Relaxed structures from a DFT study of W on Pt's site in Pt (Fm-3m)

They can include metastable forms and reference structures, such as a clean host or a free molecule. Learned potentials proposed many of the starting structures, and made any amorphous part.

A periodic cell (Pt107W), relaxed in PBEsol:
108
Lattice="0 0 11.7532 11.7532 0 0 0 11.7532 0" pbc="T T T"
Pt 5.904 0.003 1.926
Pt 9.763 0.003 1.926
Pt 7.833 1.932 1.926
Pt 7.833 9.826 1.926
Pt 11.744 9.803 1.95
Pt 1.957 0.003 1.961
Pt 3.922 1.957 1.95
Pt 11.744 1.957 1.95
Pt 1.957 3.92 1.954
Pt 5.879 3.914 1.951
Pt 9.787 3.915 1.95
Pt 3.916 5.88 1.954
Pt 7.833 5.88 1.962
Pt 11.751 5.88 1.954
Pt 1.957 7.84 1.954
Pt 5.879 7.845 1.95
Pt 9.787 7.846 1.95
Pt 3.922 9.803 1.95
Pt 3.919 0.003 3.911
Pt 7.833 0.003 3.933
Pt 11.747 0.004 3.911
Pt 1.956 1.961 3.913
Pt 5.88 1.957 3.907
Pt 9.787 1.958 3.907
Pt 3.918 3.918 3.911
Pt 7.833 3.918 3.911
Pt 11.748 3.919 3.911
Pt 1.956 5.88 3.913
Pt 5.875 5.88 3.913
Pt 9.791 5.88 3.913
Pt 3.917 7.841 3.911
Pt 7.833 7.842 3.911
Pt 11.748 7.842 3.911
Pt 1.956 9.799 3.913
Pt 5.879 9.803 3.907
Pt 9.787 9.803 3.908
Pt 1.956 0.004 5.873
Pt 5.868 0.003 5.873
Pt 9.798 0.004 5.873
Pt 3.916 1.961 5.873
Pt 7.834 1.968 5.873
Pt 11.75 1.962 5.873
Pt 1.956 3.92 5.873
Pt 5.875 3.92 5.873
Pt 9.791 3.921 5.873
Pt 3.916 5.88 5.873
Pt 7.833 5.88 5.873
Pt 11.75 5.88 5.873
Pt 1.956 7.84 5.873
Pt 5.875 7.84 5.873
Pt 9.791 7.84 5.873
Pt 3.916 9.799 5.873
Pt 7.833 9.791 5.873
Pt 11.75 9.799 5.873
Pt 3.919 0.004 7.835
Pt 7.834 0.003 7.812
Pt 11.747 0.004 7.835
Pt 1.957 1.961 7.833
Pt 5.88 1.957 7.838
Pt 9.787 1.958 7.838
Pt 3.919 3.918 7.834
Pt 7.833 3.918 7.835
Pt 11.748 3.919 7.835
Pt 1.957 5.88 7.833
Pt 5.876 5.88 7.832
Pt 9.791 5.88 7.833
Pt 3.918 7.841 7.834
Pt 7.833 7.842 7.835
Pt 11.748 7.842 7.835
Pt 1.956 9.799 7.833
Pt 5.879 9.803 7.838
Pt 9.787 9.803 7.838
Pt 1.957 0.003 9.784
Pt 5.904 0.003 9.82
Pt 9.763 0.003 9.819
Pt 7.833 1.933 9.82
Pt 3.923 1.957 9.796
Pt 11.745 1.957 9.796
Pt 1.957 3.92 9.792
Pt 5.88 3.914 9.796
Pt 9.787 3.915 9.796
Pt 3.917 5.88 9.792
Pt 7.834 5.88 9.785
Pt 11.751 5.88 9.792
Pt 1.957 7.84 9.792
Pt 5.88 7.845 9.796
Pt 9.787 7.845 9.796
Pt 3.922 9.803 9.795
Pt 7.833 9.825 9.819
Pt 11.744 9.803 9.796
Pt 0.017 0.003 11.75
Pt 3.897 0.003 11.749
W 7.834 0.002 11.749
Pt 5.904 1.933 11.75
Pt 9.763 1.933 11.75
Pt 1.957 1.968 11.75
Pt 3.92 3.917 11.75
Pt 7.834 3.94 11.75
Pt 11.748 3.918 11.75
Pt 1.957 5.88 11.75
Pt 5.868 5.879 11.75
Pt 9.799 5.88 11.75
Pt 3.919 7.842 11.75
Pt 7.833 7.82 11.75
Pt 11.748 7.843 11.75
Pt 1.957 9.792 11.749
Pt 5.903 9.826 11.749
Pt 9.764 9.826 11.749

A periodic cell (Pt107W, net moment 19.6 μB), relaxed in r2SCAN:
108
Lattice="0 0 11.821 11.821 0 0 0 11.821 0" pbc="T T T"
Pt 0.03 0 0
Pt 3.911 0 0
W 7.881 0 0
Pt 5.946 1.935 0
Pt 9.815 1.935 0
Pt 1.97 1.981 0
Pt 3.942 3.939 0
Pt 11.819 3.939 0
Pt 7.881 3.97 0
Pt 1.97 5.91 0
Pt 5.9 5.91 0
Pt 9.861 5.91 0
Pt 3.942 7.882 0
Pt 7.881 7.851 0
Pt 11.819 7.882 0
Pt 1.97 9.84 0
Pt 5.946 9.886 0
Pt 9.815 9.886 0
Pt 5.946 0 1.935
Pt 9.815 0 1.935
Pt 7.881 1.935 1.935
Pt 7.881 9.886 1.935
Pt 1.97 0 1.981
Pt 3.95 1.962 1.962
Pt 11.811 1.962 1.962
Pt 1.97 3.939 1.97
Pt 5.918 3.931 1.962
Pt 9.843 3.931 1.962
Pt -0.001 5.91 1.97
Pt 3.941 5.91 1.97
Pt 7.881 5.91 1.981
Pt 1.97 7.882 1.97
Pt 5.918 7.89 1.962
Pt 9.843 7.89 1.962
Pt 3.95 9.859 1.962
Pt 11.811 9.859 1.962
Pt 3.942 0 3.939
Pt 11.819 0 3.939
Pt 1.97 1.97 3.939
Pt 5.918 1.962 3.931
Pt 9.843 1.962 3.931
Pt 3.946 3.935 3.935
Pt 7.881 3.939 3.939
Pt 11.815 3.935 3.935
Pt 1.97 5.91 3.939
Pt 5.91 5.91 3.939
Pt 9.851 5.91 3.939
Pt 3.946 7.886 3.935
Pt 7.881 7.882 3.939
Pt 11.815 7.886 3.935
Pt 1.97 9.851 3.939
Pt 5.918 9.859 3.931
Pt 9.843 9.859 3.931
Pt 7.881 0 3.97
Pt 1.97 0 5.91
Pt 5.9 0 5.91
Pt 9.861 0 5.91
Pt -0.001 1.97 5.91
Pt 3.941 1.97 5.91
Pt 7.881 1.981 5.91
Pt 1.97 3.939 5.91
Pt 5.91 3.939 5.91
Pt 9.851 3.939 5.91
Pt 3.942 5.91 5.91
Pt 7.881 5.91 5.91
Pt 11.82 5.91 5.91
Pt 1.97 7.882 5.91
Pt 5.91 7.882 5.91
Pt 9.851 7.882 5.91
Pt 7.881 9.84 5.91
Pt -0.001 9.851 5.91
Pt 3.941 9.851 5.91
Pt 3.942 0 7.882
Pt 7.881 0 7.851
Pt 11.819 0 7.882
Pt 1.97 1.97 7.882
Pt 5.918 1.962 7.89
Pt 9.843 1.962 7.89
Pt 3.946 3.935 7.886
Pt 7.881 3.939 7.882
Pt 11.815 3.935 7.886
Pt 1.97 5.91 7.882
Pt 5.91 5.91 7.882
Pt 9.851 5.91 7.882
Pt 3.946 7.886 7.886
Pt 7.881 7.882 7.882
Pt 11.815 7.886 7.886
Pt 1.97 9.851 7.882
Pt 5.918 9.859 7.89
Pt 9.843 9.859 7.89
Pt 1.97 0 9.84
Pt 7.881 5.91 9.84
Pt 5.946 0 9.886
Pt 9.815 0 9.886
Pt 7.881 1.935 9.886
Pt 3.95 1.962 9.859
Pt 11.811 1.962 9.859
Pt 1.97 3.939 9.851
Pt 5.918 3.931 9.859
Pt 9.843 3.931 9.859
Pt -0.001 5.91 9.851
Pt 3.941 5.91 9.851
Pt 1.97 7.882 9.851
Pt 5.918 7.89 9.859
Pt 9.843 7.89 9.859
Pt 3.95 9.859 9.859
Pt 7.881 9.886 9.886
Pt 11.811 9.859 9.859
